Relaxed surfaces of Ti7B8Al2SbIn (P3m1)

Miller indices refer to the conventional cell with roughly a = 3.0 Å, c = 29.4 Å. A slab's termination, or an adsorbate's site, needn't be the most stable one. Unless it was free, the lattice is the bulk crystal's, which may come from another functional.

A (0001) slab (2 Al, 8 B, 1 In, 1 Sb and 7 Ti atoms), relaxed in r2SCAN with the first 11 atoms held:
19
Lattice="3.0413 0 0 -1.5206 2.6338 0 0 0 40.9964" pbc="T T F"
Ti 0 0 12.873
Al 0 1.756 15.129
Ti 0 0 17.378
B 1.521 0.878 18.906
B 0 1.756 18.916
Ti 0 0 20.534
B 1.521 0.878 22.162
B 0 1.756 22.154
Ti 0 0 23.692
Al 0 1.756 25.938
Ti 0 0 28.184
In 0 1.756 7.338
Ti 0 0 9.779
B 1.521 0.878 11.326
B 0 1.756 11.32
B 1.521 0.878 29.737
B 0 1.756 29.734
Ti 0 0 31.292
Sb 0 1.756 33.65

A (01-13) slab (10 Al, 40 B, 5 In, 5 Sb and 35 Ti atoms), relaxed in r2SCAN with the first 35 atoms held:
95
Lattice="3.0413 0 0 -1.5206 30.7468 0 0 0 27.2319" pbc="T T F"
Ti 0 3.056 11.41
In 0 16.882 11.367
B 0 9.343 11.555
Ti 0 22.671 11.645
Al 1.521 5.452 11.681
B 0 28.952 11.792
Al 1.521 25.076 11.914
Ti 1.521 11.068 12.005
Ti 0 0.004 12.222
Sb 0 13.579 12.246
Ti 0 19.678 12.441
B 1.521 1.795 12.654
Ti 1.521 8.074 12.801
B 1.521 21.395 12.893
Ti 1.521 27.7 13.033
B 0 9.794 13.252
B 0 2.029 13.5
B 0 29.413 13.486
B 0 21.623 13.74
In 1.521 17.558 13.913
Ti 1.521 3.732 13.956
B 1.521 10.02 14.101
Al 0 6.129 14.227
Ti 1.521 23.348 14.19
B 1.521 29.629 14.337
Al 0 25.753 14.459
Ti 0 11.745 14.55
Ti 1.521 0.681 14.767
Sb 1.521 14.255 14.791
Ti 1.521 20.355 14.986
B 0 2.472 15.199
Ti 0 8.751 15.347
B 0 22.072 15.438
Ti 0 28.377 15.578
B 1.521 10.471 15.798
Ti 0 18.314 7.56
B 1.521 0.598 7.844
Ti 1.521 6.749 7.882
B 1.521 19.892 7.892
Ti 1.521 26.363 8.108
B 0 8.299 8.242
B 0 0.72 8.337
B 0 27.9 8.479
B 0 20.286 8.595
In 1.521 16.014 8.684
Ti 1.521 2.494 8.949
B 1.521 8.676 8.959
Ti 1.521 21.978 9.155
B 1.521 28.245 9.235
Al 0 4.848 9.289
Sb 1.521 12.738 9.256
Ti 0 10.367 9.492
Al 0 24.416 9.49
Ti 0 30.058 9.671
Ti 1.521 18.977 9.967
B 0 1.121 10.095
Ti 0 7.398 10.333
B 0 20.711 10.35
Ti 0 27.01 10.56
B 1.521 9.121 10.702
B 1.521 28.729 10.943
B 1.521 1.345 10.954
B 1.521 20.945 11.199
B 1.521 2.705 16.025
B 1.521 30.084 16.034
B 1.521 22.297 16.291
Ti 0 4.403 16.544
Al 1.521 6.74 16.518
In 0 18.145 16.508
B 0 10.739 16.65
Ti 0 24.03 16.697
Al 1.521 26.35 16.721
B 0 30.299 16.886
Ti 1.521 12.49 17.032
Ti 0 1.357 17.264
Ti 0 21.045 17.549
B 1.521 3.093 17.742
Sb 0 15.02 17.653
Ti 1.521 9.472 17.867
B 1.521 22.744 18.015
Ti 1.521 29.054 18.098
B 0 11.163 18.398
B 0 3.323 18.607
Al 0 7.289 18.734
B 0 23.107 18.746
B 0 30.727 18.654
Ti 1.521 5.019 18.934
Al 0 26.88 18.915
B 1.521 11.559 19.095
In 1.521 18.938 19.069
Ti 1.521 24.602 19.227
B 0 0.341 19.345
Ti 1.521 1.942 19.709
Ti 0 13.038 19.67
Sb 1.521 15.366 20.533

A (10-13) slab (10 Al, 40 B, 5 In, 5 Sb and 35 Ti atoms), relaxed in r2SCAN with the first 35 atoms held:
95
Lattice="3.0413 0 0 1.5206 30.7468 0 0 0 27.2158" pbc="T T F"
Sb 3.041 11.774 11.351
Ti 3.041 25.67 11.413
Ti 3.041 6.043 11.644
B 3.041 19.367 11.554
Al 1.521 23.271 11.683
B 1.521 30.52 11.794
Al 1.521 3.647 11.916
Ti 1.521 17.647 12.005
In 3.041 15.077 12.23
Ti 3.041 28.721 12.224
Ti 3.041 9.038 12.441
B 1.521 26.931 12.657
Ti 1.521 20.64 12.801
B 1.521 7.312 12.89
Ti 1.521 1.025 13.035
B 3.041 18.913 13.25
B 3.041 26.696 13.503
B 1.521 30.06 13.489
B 3.041 7.087 13.739
Sb 1.521 11.097 13.897
Ti 1.521 24.993 13.958
B 1.521 18.69 14.099
Ti 1.521 5.366 14.19
Al 3.041 22.594 14.229
B 3.041 29.843 14.339
Al 3.041 2.971 14.461
Ti 3.041 16.971 14.55
In 1.521 14.4 14.775
Ti 1.521 28.044 14.769
Ti 1.521 8.361 14.986
B 3.041 26.254 15.202
Ti 3.041 19.963 15.346
B 3.041 6.635 15.436
Ti 3.041 0.348 15.581
B 1.521 18.237 15.795
Ti 3.041 10.268 7.427
B 1.521 28.119 7.848
B 1.521 8.724 7.88
Ti 1.521 21.925 7.883
Ti 1.521 2.359 8.11
B 3.041 20.37 8.246
Sb 1.521 12.474 8.29
B 3.041 27.999 8.341
B 3.041 0.823 8.481
B 3.041 8.4 8.603
B 1.521 19.992 8.966
Ti 1.521 26.224 8.955
B 1.521 0.476 9.235
Ti 1.521 6.716 9.172
Al 3.041 23.858 9.281
Al 3.041 4.296 9.493
In 1.521 15.703 9.46
Ti 3.041 18.302 9.502
Ti 1.521 29.411 9.673
Ti 1.521 9.77 9.928
B 3.041 27.601 10.097
B 3.041 8.005 10.34
Ti 3.041 21.301 10.322
Ti 3.041 1.71 10.561
B 1.521 19.574 10.705
B 3.041 30.74 10.945
B 1.521 27.379 10.957
B 1.521 7.78 11.193
B 1.521 26.018 16.027
B 3.041 29.388 16.037
B 1.521 6.43 16.302
Al 1.521 21.976 16.52
Ti 3.041 24.317 16.542
B 3.041 17.97 16.648
Al 1.521 2.372 16.732
Ti 3.041 4.693 16.713
Sb 3.041 10.401 16.684
B 1.521 29.17 16.889
Ti 1.521 16.231 17.032
In 3.041 13.611 17.303
Ti 3.041 27.364 17.267
Ti 3.041 7.686 17.594
B 1.521 25.626 17.743
Ti 1.521 19.225 17.88
B 1.521 5.983 18.033
Ti 3.041 30.414 18.103
B 3.041 17.492 18.399
B 3.041 25.394 18.607
Al 3.041 21.418 18.733
B 1.521 28.74 18.657
B 3.041 5.616 18.767
Al 3.041 1.833 18.932
Ti 1.521 23.697 18.934
B 1.521 17.074 19.099
Ti 1.521 4.111 19.232
B 3.041 28.378 19.347
Sb 1.521 9.542 19.378
Ti 3.041 15.55 19.554
Ti 1.521 26.776 19.71
In 1.521 12.935 19.913

A (01-13) slab (10 Al, 40 B, 5 In, 5 Sb and 35 Ti atoms), relaxed in r2SCAN with the first 35 atoms held:
95
Lattice="3.0413 0 0 -1.5206 30.7468 0 0 0 27.2138" pbc="T T F"
B 0 10.697 11.342
Ti 0 24.024 11.432
Al 1.521 6.806 11.468
B 0 30.306 11.578
Al 1.521 26.43 11.701
Ti 1.521 12.422 11.792
Ti 0 1.358 12.008
Sb 0 14.932 12.033
Ti 0 21.032 12.228
B 1.521 3.149 12.441
Ti 1.521 9.428 12.588
B 1.521 22.749 12.679
Ti 1.521 29.054 12.82
B 0 11.147 13.039
B 1.521 0.019 13.273
B 0 3.383 13.287
B 0 22.977 13.527
Ti 1.521 5.086 13.742
In 1.521 18.912 13.7
B 1.521 11.374 13.887
Al 0 7.483 14.014
Ti 1.521 24.701 13.977
B 0 0.236 14.124
Al 0 27.107 14.246
Ti 0 13.099 14.337
Ti 1.521 2.035 14.554
Sb 1.521 15.609 14.578
Ti 1.521 21.709 14.773
B 0 3.826 14.986
Ti 0 10.104 15.133
B 0 23.426 15.225
Ti 0 29.731 15.365
B 1.521 11.824 15.584
B 0 0.696 15.818
B 1.521 4.059 15.832
B 1.521 1.956 7.635
Ti 1.521 8.074 7.675
B 1.521 21.503 7.887
Ti 1.521 27.721 7.895
B 0 9.626 8.033
B 0 2.078 8.128
B 0 29.256 8.266
In 1.521 17.097 8.398
B 0 21.652 8.378
Ti 1.521 3.85 8.74
B 1.521 10.002 8.749
Ti 1.521 23.417 8.946
Sb 1.521 14.022 9.032
B 1.521 29.603 9.02
Al 0 6.193 9.091
Ti 0 11.689 9.266
Al 0 25.803 9.305
Ti 1.521 0.668 9.46
Ti 1.521 20.338 9.716
B 0 2.481 9.885
Ti 0 8.742 10.127
B 0 22.067 10.125
Ti 0 28.369 10.35
B 1.521 10.462 10.491
B 1.521 2.701 10.743
B 1.521 30.086 10.73
B 1.521 22.296 10.981
In 0 18.177 11.082
Ti 0 4.409 11.22
B 1.521 23.635 16.059
Ti 0 5.757 16.339
Al 1.521 8.094 16.306
B 0 12.096 16.435
In 0 19.567 16.366
Al 1.521 27.706 16.529
Ti 0 25.365 16.551
B 1.521 0.906 16.672
Ti 1.521 13.851 16.817
Ti 0 2.711 17.056
Sb 0 16.376 17.445
Ti 0 22.362 17.374
B 1.521 4.447 17.541
Ti 1.521 10.83 17.655
B 1.521 24.085 17.747
Ti 1.521 30.406 17.884
B 0 12.522 18.182
B 1.521 1.331 18.44
B 0 4.676 18.405
Al 0 8.645 18.521
B 0 24.31 18.622
Ti 1.521 6.376 18.728
Al 0 28.235 18.748
B 1.521 12.917 18.878
Ti 1.521 25.982 18.986
B 0 1.691 19.133
In 1.521 20.184 19.072
Ti 1.521 3.291 19.502
Ti 0 14.397 19.458
Ti 1.521 23.015 19.692
Sb 1.521 16.682 20.409

A (01-12) slab (8 Al, 32 B, 4 In, 4 Sb and 28 Ti atoms), relaxed in r2SCAN with the first 31 atoms held:
76
Lattice="3.0413 0 0 0 30.1775 0 0 0 24.9499" pbc="T T F"
Ti 0 11.507 10.537
B 0 21.418 10.563
Sb 1.521 13.988 10.989
B 0 29.201 10.967
Ti 0 8.456 11.078
Ti 1.521 23.098 11.157
B 1.521 2.374 11.264
Al 0 25.473 11.628
B 1.521 10.132 11.672
Ti 1.521 20.049 11.698
B 1.521 29.345 11.833
Ti 0 4.033 11.862
Al 1.521 6.398 12.334
B 0 21.722 12.293
Ti 0 0.924 12.413
B 0 10.286 12.537
B 1.521 2.672 12.995
In 0 17.813 12.986
Ti 0 27.993 12.964
Ti 1.521 11.967 13.13
B 1.521 21.878 13.157
Sb 0 14.448 13.582
B 1.521 29.661 13.56
Ti 1.521 8.916 13.671
Ti 0 23.558 13.75
B 0 2.833 13.858
Al 1.521 25.933 14.221
B 0 10.592 14.266
Ti 0 20.509 14.291
B 0 29.805 14.426
Ti 1.521 4.493 14.455
B 0 9.232 7.477
In 0 16.202 7.549
Ti 1.521 10.796 7.841
Sb 0 13.161 7.871
Ti 0 27.076 7.932
B 1.521 1.874 8.094
B 1.521 21.05 8.052
B 1.521 28.569 8.447
Ti 1.521 7.993 8.473
B 0 1.949 8.602
Ti 0 22.599 8.555
Ti 0 19.739 8.939
B 0 9.628 9.124
Al 1.521 25.023 9.173
B 0 28.849 9.227
Ti 1.521 3.67 9.335
B 1.521 21.301 9.732
Ti 1.521 0.447 9.816
Al 0 5.989 9.886
B 1.521 9.823 9.953
In 1.521 17.411 10.181
B 0 2.221 10.39
Ti 1.521 27.516 10.449
Al 0 6.827 14.683
B 1.521 22.177 14.867
Ti 1.521 1.403 14.956
B 1.521 10.796 15.088
B 0 3.107 15.584
In 1.521 18.11 15.628
Ti 1.521 28.483 15.57
B 0 22.329 15.699
Ti 0 12.433 15.837
B 0 30.108 16.231
Ti 0 9.524 16.329
Ti 1.521 23.907 16.449
Al 0 26.272 16.447
B 1.521 3.273 16.456
Sb 1.521 14.995 16.559
B 1.521 11.079 16.758
Ti 0 4.939 16.932
Al 1.521 7.221 16.907
Ti 1.521 21.078 16.902
B 1.521 0.241 16.95
Ti 0 1.801 17.447
B 0 22.536 17.381

A (10-10) slab (8 Al, 32 B, 4 In, 4 Sb and 28 Ti atoms), relaxed in r2SCAN with the first 34 atoms held:
76
Lattice="3.0413 0 0 0 29.7142 0 0 0 25.2353" pbc="T T F"
Ti 0 0.004 10.862
Ti 0 3.162 10.862
Ti 0 7.654 10.862
Ti 0 10.752 10.862
Ti 0 18.961 10.862
Ti 0 22.058 10.862
Ti 0 26.562 10.862
B 1.521 1.624 11.74
Al 1.521 5.408 11.74
B 1.521 9.2 11.74
Sb 1.521 13.117 11.74
In 1.521 16.534 11.74
B 1.521 20.505 11.74
Al 1.521 24.314 11.74
B 1.521 28.1 11.74
B 0 1.633 12.618
B 0 9.201 12.618
B 0 20.507 12.618
B 0 28.091 12.618
Ti 1.521 0.004 13.496
Ti 1.521 3.162 13.496
Ti 1.521 7.654 13.496
Ti 1.521 10.752 13.496
Ti 1.521 18.961 13.496
Ti 1.521 22.058 13.496
Ti 1.521 26.562 13.496
B 0 1.624 14.374
Al 0 5.408 14.374
B 0 9.2 14.374
Sb 0 13.117 14.374
In 0 16.534 14.374
B 0 20.505 14.374
Al 0 24.314 14.374
B 0 28.1 14.374
B 0 9.106 7.451
B 0 20.516 7.455
Ti 1.521 10.592 8.132
Ti 1.521 7.69 8.201
Ti 1.521 19.071 8.172
Ti 1.521 21.976 8.199
Ti 1.521 0.004 8.378
Ti 1.521 3.219 8.397
Ti 1.521 26.507 8.396
Sb 0 12.979 8.574
In 0 16.478 8.862
B 0 1.617 9.086
B 0 9.175 9.145
B 0 28.106 9.086
Al 0 5.43 9.215
B 0 20.513 9.156
Al 0 24.28 9.203
B 1.521 1.622 9.989
B 1.521 9.202 9.996
B 1.521 20.505 10.003
B 1.521 28.101 9.989
B 1.521 9.269 15.221
B 1.521 20.46 15.216
B 1.521 1.664 15.265
B 1.521 28.058 15.266
Ti 0 0.004 16.092
Ti 0 3.217 16.115
Ti 0 26.506 16.115
Ti 0 10.779 16.228
Ti 0 18.956 16.237
Ti 0 21.898 16.245
Ti 0 7.828 16.255
Al 1.521 5.528 16.632
Al 1.521 24.19 16.631
B 1.521 9.302 16.914
B 1.521 20.401 16.912
In 1.521 16.269 17.041
B 1.521 1.691 17.083
B 1.521 28.033 17.083
Sb 1.521 13.151 17.396
B 0 1.58 17.612
B 0 28.142 17.612

A (10-10) slab (8 Al, 32 B, 4 In, 4 Sb and 28 Ti atoms), relaxed in r2SCAN with the first 38 atoms held:
76
Lattice="3.0413 0 0 0 29.7142 0 0 0 26.1133" pbc="T T F"
B 1.521 1.633 10.862
B 1.521 9.201 10.862
B 1.521 20.507 10.862
B 1.521 28.091 10.862
Ti 0 0.004 11.74
Ti 0 3.162 11.74
Ti 0 7.654 11.74
Ti 0 10.752 11.74
Ti 0 18.961 11.74
Ti 0 22.058 11.74
Ti 0 26.562 11.74
B 1.521 1.624 12.618
Al 1.521 5.408 12.618
B 1.521 9.2 12.618
Sb 1.521 13.117 12.618
In 1.521 16.534 12.618
B 1.521 20.505 12.618
Al 1.521 24.314 12.618
B 1.521 28.1 12.618
B 0 1.633 13.496
B 0 9.201 13.496
B 0 20.507 13.496
B 0 28.091 13.496
Ti 1.521 0.004 14.374
Ti 1.521 3.162 14.374
Ti 1.521 7.654 14.374
Ti 1.521 10.752 14.374
Ti 1.521 18.961 14.374
Ti 1.521 22.058 14.374
Ti 1.521 26.562 14.374
B 0 1.624 15.251
Al 0 5.408 15.251
B 0 9.2 15.251
Sb 0 13.117 15.251
In 0 16.534 15.251
B 0 20.505 15.251
Al 0 24.314 15.251
B 0 28.1 15.251
B 1.521 1.688 7.654
B 1.521 28.03 7.656
B 0 1.74 8.169
B 0 27.979 8.17
Ti 1.521 0.003 9.116
Ti 1.521 3.256 9.198
Ti 1.521 10.681 9.187
Ti 1.521 26.463 9.202
Ti 1.521 7.599 9.278
Ti 1.521 18.847 9.332
Ti 1.521 22.091 9.279
Sb 0 12.999 9.382
In 0 16.356 9.808
B 0 1.653 9.976
B 0 9.174 9.966
B 0 20.489 9.955
B 0 28.07 9.976
Al 0 5.425 10.132
Al 0 24.284 10.125
B 1.521 1.608 16.132
B 1.521 20.479 16.146
B 1.521 28.115 16.132
B 1.521 9.238 16.15
Ti 0 0.005 16.851
Ti 0 3.121 16.949
Ti 0 7.662 17.01
Ti 0 10.917 17.027
Ti 0 18.831 17.006
Ti 0 22.058 17.006
Ti 0 26.602 16.951
Al 1.521 5.333 17.54
Al 1.521 24.389 17.539
In 1.521 16.228 17.933
B 1.521 9.261 17.961
B 1.521 20.456 17.957
Sb 1.521 13.125 18.34
B 0 9.313 18.47
B 0 20.43 18.47

A (10-12) slab (8 Al, 32 B, 4 In, 4 Sb and 28 Ti atoms), relaxed in r2SCAN with the first 31 atoms held:
76
Lattice="3.0413 0 0 0 30.1775 0 0 0 24.9527" pbc="T T F"
Ti 0 17.75 10.538
B 0 7.834 10.563
B 0 0.066 10.97
In 1.521 15.208 10.979
Ti 0 20.8 11.079
Ti 1.521 6.157 11.158
B 1.521 26.893 11.267
Al 0 3.793 11.63
Ti 1.521 9.208 11.699
B 1.521 19.117 11.672
B 1.521 30.099 11.836
Ti 0 25.235 11.865
B 0 7.526 12.292
Al 1.521 22.868 12.337
Ti 0 28.343 12.416
B 0 18.966 12.537
Ti 0 1.274 12.967
Sb 0 11.383 12.976
B 1.521 26.596 12.998
Ti 1.521 17.291 13.131
B 1.521 7.374 13.157
In 0 14.748 13.572
B 1.521 29.784 13.563
Ti 1.521 20.34 13.672
Ti 0 5.697 13.751
B 0 26.433 13.861
Al 1.521 3.333 14.224
Ti 0 8.748 14.292
B 0 18.657 14.265
B 0 29.639 14.429
Ti 1.521 24.775 14.458
Sb 0 12.727 7.383
B 0 19.878 7.458
Ti 0 2.193 7.934
Ti 1.521 18.327 7.914
B 1.521 8.224 8.05
In 0 15.652 8.073
B 1.521 27.391 8.098
B 1.521 0.7 8.45
Ti 1.521 21.177 8.442
Ti 0 6.685 8.542
B 0 27.317 8.604
Ti 0 9.568 8.92
B 0 19.573 9.13
B 0 0.418 9.228
Al 1.521 4.25 9.164
Ti 1.521 25.597 9.339
B 1.521 7.974 9.727
Ti 1.521 28.819 9.818
Al 0 23.257 9.861
B 1.521 19.419 9.964
Sb 1.521 11.919 10.083
B 0 27.046 10.393
Ti 1.521 1.751 10.451
Al 0 22.438 14.683
B 1.521 7.067 14.874
Ti 1.521 27.863 14.958
B 1.521 18.486 15.089
Ti 1.521 0.779 15.572
B 0 26.16 15.586
B 0 6.913 15.713
Ti 0 16.87 15.871
Sb 1.521 10.795 16.141
In 1.521 14.117 16.17
B 0 29.333 16.234
Ti 0 19.771 16.309
Al 0 2.966 16.44
Ti 1.521 5.317 16.447
B 1.521 25.995 16.458
B 1.521 18.198 16.762
Ti 1.521 8.14 16.938
Al 1.521 22.055 16.91
Ti 0 24.331 16.937
B 1.521 29.024 16.953
B 0 6.655 17.394
Ti 0 27.465 17.45
